Relaxed structures from a DFT study of SiCl adsorbed on Rh(111) precovered with 7.9 CO per nm²

They can include metastable forms and reference structures, such as a clean host or a free molecule. Learned potentials proposed many of the starting structures, and made any amorphous part.

A slab (C8ClO8Rh64Si), relaxed in rev-vdW-DF2 with the first 32 atoms held:
82
Lattice="10.7803 0 0 -5.3901 9.336 0 0 0 22.5" pbc="T T F"
Rh 0 1.556 6
Rh 2.695 1.556 6
Rh 5.39 1.556 6
Rh 8.085 1.556 6
Rh -1.347 3.89 6
Rh 1.347 3.89 6
Rh 4.043 3.89 6
Rh 6.738 3.89 6
Rh -2.695 6.224 6
Rh 0 6.224 6
Rh 2.695 6.224 6
Rh 5.39 6.224 6
Rh -4.043 8.558 6
Rh -1.348 8.558 6
Rh 1.348 8.558 6
Rh 4.043 8.558 6
Rh 1.347 0.778 8.2
Rh 4.043 0.778 8.2
Rh 6.738 0.778 8.2
Rh 9.433 0.778 8.2
Rh 0 3.112 8.2
Rh 2.695 3.112 8.2
Rh 5.39 3.112 8.2
Rh 8.085 3.112 8.2
Rh -1.347 5.446 8.2
Rh 1.347 5.446 8.2
Rh 4.043 5.446 8.2
Rh 6.738 5.446 8.2
Rh -2.695 7.78 8.2
Rh 0 7.78 8.2
Rh 2.695 7.78 8.2
Rh 5.39 7.78 8.2
Rh 4.038 7.007 10.341
Rh 0.005 0.015 10.355
Rh 5.393 0.001 10.369
Rh 8.078 0.004 10.368
Rh 1.337 2.335 10.363
Rh 4.041 2.337 10.367
Rh 6.726 2.336 10.377
Rh 9.428 2.338 10.383
Rh -2.692 4.663 10.383
Rh -0.009 4.668 10.411
Rh 2.686 4.664 10.361
Rh 5.384 4.666 10.367
Rh -4.027 7.002 10.352
Rh -1.359 7.005 10.362
Rh 1.337 6.998 10.362
Rh -2.709 9.333 10.397
Rh 2.703 6.233 12.525
Rh 5.346 1.538 12.644
Rh 0.001 1.562 12.571
Rh 4.03 3.926 12.596
Rh -2.704 6.238 12.572
Rh 5.386 6.245 12.563
Rh 1.368 8.54 12.592
Rh 4.047 8.558 12.573
Rh 8.07 1.544 12.695
Rh 2.694 1.56 12.659
Rh -1.389 3.876 12.668
Rh 1.353 3.874 12.703
Rh 6.707 3.898 12.697
Rh -0.027 6.251 12.703
Rh -4.099 8.537 12.66
Rh -1.351 8.574 12.654
C 5.269 4.819 14.007
C 2.756 9.183 14.009
C 4.023 0.784 14.114
C 1.361 2.321 14.065
C 6.651 2.299 14.075
C -1.376 7.037 14.058
Si 1.488 5.554 14.311
C -1.495 3.825 14.517
C -4.433 8.359 14.48
O 1.226 2.197 15.235
O 5.195 4.876 15.187
O -1.546 6.987 15.229
O 2.758 9.088 15.189
O 4.015 0.777 15.29
O 6.657 2.301 15.254
O -4.6 8.266 15.613
O -1.531 3.808 15.665
Cl 1.589 5.602 16.319

A slab (C8ClO8Rh64Si), relaxed in rev-vdW-DF2 with the first 32 atoms held:
82
Lattice="10.7803 0 0 -5.3901 9.336 0 0 0 22.5" pbc="T T F"
Rh 0 1.556 6
Rh 2.695 1.556 6
Rh 5.39 1.556 6
Rh 8.085 1.556 6
Rh -1.347 3.89 6
Rh 1.347 3.89 6
Rh 4.043 3.89 6
Rh 6.738 3.89 6
Rh -2.695 6.224 6
Rh 0 6.224 6
Rh 2.695 6.224 6
Rh 5.39 6.224 6
Rh -4.043 8.558 6
Rh -1.348 8.558 6
Rh 1.348 8.558 6
Rh 4.043 8.558 6
Rh 1.347 0.778 8.2
Rh 4.043 0.778 8.2
Rh 6.738 0.778 8.2
Rh 9.433 0.778 8.2
Rh 0 3.112 8.2
Rh 2.695 3.112 8.2
Rh 5.39 3.112 8.2
Rh 8.085 3.112 8.2
Rh -1.347 5.446 8.2
Rh 1.347 5.446 8.2
Rh 4.043 5.446 8.2
Rh 6.738 5.446 8.2
Rh -2.695 7.78 8.2
Rh 0 7.78 8.2
Rh 2.695 7.78 8.2
Rh 5.39 7.78 8.2
Rh 2.681 0.007 10.356
Rh 5.391 0.001 10.367
Rh 8.092 0.008 10.365
Rh -1.353 2.347 10.386
Rh 1.339 2.337 10.361
Rh 4.043 2.344 10.376
Rh 6.731 2.336 10.364
Rh -0.005 4.661 10.358
Rh 2.704 4.665 10.378
Rh 5.384 4.668 10.39
Rh 8.082 4.671 10.379
Rh -1.354 7.006 10.363
Rh 1.346 7.004 10.364
Rh 4.033 7.008 10.362
Rh 6.734 7.002 10.381
Rh -5.38 9.331 10.387
Rh -0.018 1.549 12.631
Rh 2.709 1.546 12.581
Rh 5.386 1.559 12.602
Rh 1.341 3.917 12.586
Rh -2.716 6.218 12.609
Rh 0.007 6.205 12.582
Rh 2.684 6.235 12.601
Rh -1.368 8.583 12.584
Rh 1.333 8.559 12.554
Rh 4.03 8.577 12.648
Rh 8.081 1.549 12.654
Rh -1.328 3.937 12.667
Rh 4.009 3.88 12.672
Rh 6.737 3.895 12.652
Rh 5.383 6.234 12.652
Rh -3.995 8.56 12.674
C 1.332 2.336 13.97
C 6.732 2.29 14.047
C 3.996 7.031 14.04
C 9.388 0.772 14.105
C 6.731 5.459 14.066
Si 0.003 7.792 14.263
C 3.979 3.87 14.523
C -1.197 4.144 14.504
C -3.761 8.586 14.512
O 6.641 2.248 15.225
O 1.414 2.377 15.153
O 6.795 5.497 15.246
O 3.911 6.98 15.219
O 9.417 0.785 15.281
O -1.127 4.239 15.647
O 3.981 3.872 15.671
O -3.645 8.602 15.655
Cl 0 7.783 16.285

A slab (C8ClO8Rh64Si), relaxed in rev-vdW-DF2 with the first 32 atoms held:
82
Lattice="10.7803 0 0 -5.3901 9.336 0 0 0 22.5" pbc="T T F"
Rh 0 1.556 6
Rh 2.695 1.556 6
Rh 5.39 1.556 6
Rh 8.085 1.556 6
Rh -1.347 3.89 6
Rh 1.347 3.89 6
Rh 4.043 3.89 6
Rh 6.738 3.89 6
Rh -2.695 6.224 6
Rh 0 6.224 6
Rh 2.695 6.224 6
Rh 5.39 6.224 6
Rh -4.043 8.558 6
Rh -1.348 8.558 6
Rh 1.348 8.558 6
Rh 4.043 8.558 6
Rh 1.347 0.778 8.2
Rh 4.043 0.778 8.2
Rh 6.738 0.778 8.2
Rh 9.433 0.778 8.2
Rh 0 3.112 8.2
Rh 2.695 3.112 8.2
Rh 5.39 3.112 8.2
Rh 8.085 3.112 8.2
Rh -1.347 5.446 8.2
Rh 1.347 5.446 8.2
Rh 4.043 5.446 8.2
Rh 6.738 5.446 8.2
Rh -2.695 7.78 8.2
Rh 0 7.78 8.2
Rh 2.695 7.78 8.2
Rh 5.39 7.78 8.2
Rh 2.688 0.006 10.368
Rh 5.385 0.001 10.367
Rh 8.077 0.01 10.377
Rh 10.773 0.008 10.362
Rh 1.351 2.334 10.365
Rh 4.042 2.34 10.363
Rh 6.741 2.335 10.391
Rh 9.422 2.335 10.376
Rh -2.696 4.672 10.367
Rh -0.003 4.662 10.373
Rh 2.682 4.671 10.37
Rh 5.387 4.672 10.377
Rh -1.357 7.008 10.363
Rh 1.342 7.004 10.362
Rh 4.049 7.01 10.357
Rh 6.724 6.999 10.388
Rh -0.011 6.216 12.538
Rh -0.013 1.574 12.612
Rh 2.662 1.604 12.576
Rh -1.367 3.898 12.599
Rh 4.07 3.888 12.588
Rh -2.692 6.241 12.644
Rh 2.707 6.253 12.577
Rh -4.034 8.558 12.64
Rh -1.371 8.56 12.644
Rh 1.331 8.557 12.609
Rh 4.019 8.553 12.584
Rh 8.107 1.54 12.669
Rh 5.372 1.558 12.66
Rh 6.726 3.896 12.658
Rh 5.333 6.231 12.674
Rh 1.342 3.889 12.756
C -2.676 4.705 14.042
C -5.38 9.329 13.993
C -0.033 9.321 14.047
C 5.32 3.074 14.074
C -2.694 7.826 14.105
C 1.887 2.565 14.172
Si 1.309 5.664 14.3
C 8.126 1.537 14.521
C 5.086 6.231 14.51
O 10.697 0.011 15.173
O 5.243 3.136 15.25
O -2.593 4.655 15.22
O 0.063 9.253 15.223
O 1.905 2.418 15.337
O -2.707 7.812 15.281
O 8.123 1.541 15.669
O 4.968 6.236 15.653
Cl 1.302 5.767 16.313

A slab (C8ClO8Rh64Si), relaxed in rev-vdW-DF2 with the first 32 atoms held:
82
Lattice="10.7803 0 0 -5.3901 9.336 0 0 0 22.5" pbc="T T F"
Rh 0 1.556 6
Rh 2.695 1.556 6
Rh 5.39 1.556 6
Rh 8.085 1.556 6
Rh -1.347 3.89 6
Rh 1.347 3.89 6
Rh 4.043 3.89 6
Rh 6.738 3.89 6
Rh -2.695 6.224 6
Rh 0 6.224 6
Rh 2.695 6.224 6
Rh 5.39 6.224 6
Rh -4.043 8.558 6
Rh -1.348 8.558 6
Rh 1.348 8.558 6
Rh 4.043 8.558 6
Rh 1.347 0.778 8.2
Rh 4.043 0.778 8.2
Rh 6.738 0.778 8.2
Rh 9.433 0.778 8.2
Rh 0 3.112 8.2
Rh 2.695 3.112 8.2
Rh 5.39 3.112 8.2
Rh 8.085 3.112 8.2
Rh -1.347 5.446 8.2
Rh 1.347 5.446 8.2
Rh 4.043 5.446 8.2
Rh 6.738 5.446 8.2
Rh -2.695 7.78 8.2
Rh 0 7.78 8.2
Rh 2.695 7.78 8.2
Rh 5.39 7.78 8.2
Rh 6.733 2.335 10.347
Rh 2.685 0.006 10.361
Rh 8.08 0.001 10.372
Rh 1.341 2.347 10.373
Rh 4.038 2.345 10.364
Rh 9.428 2.339 10.377
Rh -2.693 4.676 10.379
Rh -0.013 4.667 10.389
Rh 2.69 4.667 10.374
Rh 5.391 4.677 10.368
Rh -1.351 7.006 10.363
Rh 1.341 7.018 10.396
Rh 4.022 7.004 10.36
Rh 6.731 7.004 10.378
Rh -5.386 9.33 10.365
Rh -0.009 9.331 10.355
Rh -4.022 8.579 12.502
Rh 5.395 1.556 12.577
Rh 8.072 1.568 12.556
Rh 1.335 3.914 12.642
Rh 4.063 3.883 12.593
Rh 6.745 3.875 12.559
Rh -0.003 6.231 12.648
Rh 2.674 6.221 12.639
Rh -1.374 8.552 12.579
Rh 4.035 8.576 12.649
Rh -0.002 1.543 12.665
Rh 2.697 1.555 12.692
Rh -1.379 3.88 12.703
Rh -2.711 6.249 12.708
Rh 5.341 6.262 12.681
Rh 1.308 8.612 12.676
C 4.19 2.369 14.007
C 9.543 0.686 14.091
C 1.313 2.213 14.096
C 1.388 5.434 14.1
C 4.006 7.027 14.088
C -1.404 7.063 14.062
Si 6.631 5.334 14.315
C -1.353 3.815 14.547
C 1.173 8.898 14.503
O 4.28 2.417 15.186
O -1.338 7.171 15.239
O 9.394 0.769 15.255
O 1.326 2.263 15.272
O 1.363 5.439 15.277
O 3.941 7.053 15.268
O 1.101 9.051 15.639
O -1.309 3.784 15.695
Cl 6.562 5.286 16.325

A slab (C8ClO8Rh64Si), relaxed in rev-vdW-DF2 with the first 32 atoms held:
82
Lattice="10.7803 0 0 -5.3901 9.336 0 0 0 22.5" pbc="T T F"
Rh 0 1.556 6
Rh 2.695 1.556 6
Rh 5.39 1.556 6
Rh 8.085 1.556 6
Rh -1.347 3.89 6
Rh 1.347 3.89 6
Rh 4.043 3.89 6
Rh 6.738 3.89 6
Rh -2.695 6.224 6
Rh 0 6.224 6
Rh 2.695 6.224 6
Rh 5.39 6.224 6
Rh -4.043 8.558 6
Rh -1.348 8.558 6
Rh 1.348 8.558 6
Rh 4.043 8.558 6
Rh 1.347 0.778 8.2
Rh 4.043 0.778 8.2
Rh 6.738 0.778 8.2
Rh 9.433 0.778 8.2
Rh 0 3.112 8.2
Rh 2.695 3.112 8.2
Rh 5.39 3.112 8.2
Rh 8.085 3.112 8.2
Rh -1.347 5.446 8.2
Rh 1.347 5.446 8.2
Rh 4.043 5.446 8.2
Rh 6.738 5.446 8.2
Rh -2.695 7.78 8.2
Rh 0 7.78 8.2
Rh 2.695 7.78 8.2
Rh 5.39 7.78 8.2
Rh 5.385 0.003 10.374
Rh 8.087 0.005 10.364
Rh 10.769 0 10.36
Rh -1.349 2.336 10.376
Rh 1.355 2.336 10.364
Rh 4.039 2.337 10.364
Rh 6.74 2.334 10.368
Rh 0 4.669 10.369
Rh 2.692 4.672 10.369
Rh 5.391 4.687 10.37
Rh 8.081 4.669 10.377
Rh -1.354 7.001 10.365
Rh 1.339 6.997 10.37
Rh 4.042 6.998 10.383
Rh 6.726 6.997 10.396
Rh -2.7 9.333 10.359
Rh 2.735 1.547 12.585
Rh 8.032 1.548 12.574
Rh 0.007 1.558 12.634
Rh 1.333 3.861 12.632
Rh 4.038 3.895 12.597
Rh 6.688 3.883 12.552
Rh -0.014 6.253 12.573
Rh -1.4 8.537 12.571
Rh 4.053 8.573 12.58
Rh 5.38 1.547 12.714
Rh -1.314 3.864 12.671
Rh 2.663 6.23 12.693
Rh 5.346 6.216 12.689
Rh -2.696 6.25 12.7
Rh -4.053 8.574 12.659
Rh 1.348 8.568 12.658
C -0.024 0.053 14.047
C 2.678 4.541 14.037
C 6.85 0.785 14.093
C 0.017 3.096 14.108
C 1.214 7.096 14.055
C -2.655 7.791 14.092
C 3.987 1.609 14.167
Si 8.001 4.555 14.29
C 5.175 6.287 14.53
O 10.649 -0.001 15.221
O 2.762 4.509 15.213
O 1.112 7.011 15.228
O 6.948 0.83 15.266
O 3.892 1.624 15.333
O 0.066 3.068 15.284
O -2.585 7.903 15.265
O 5.092 6.338 15.675
Cl 7.956 4.492 16.301
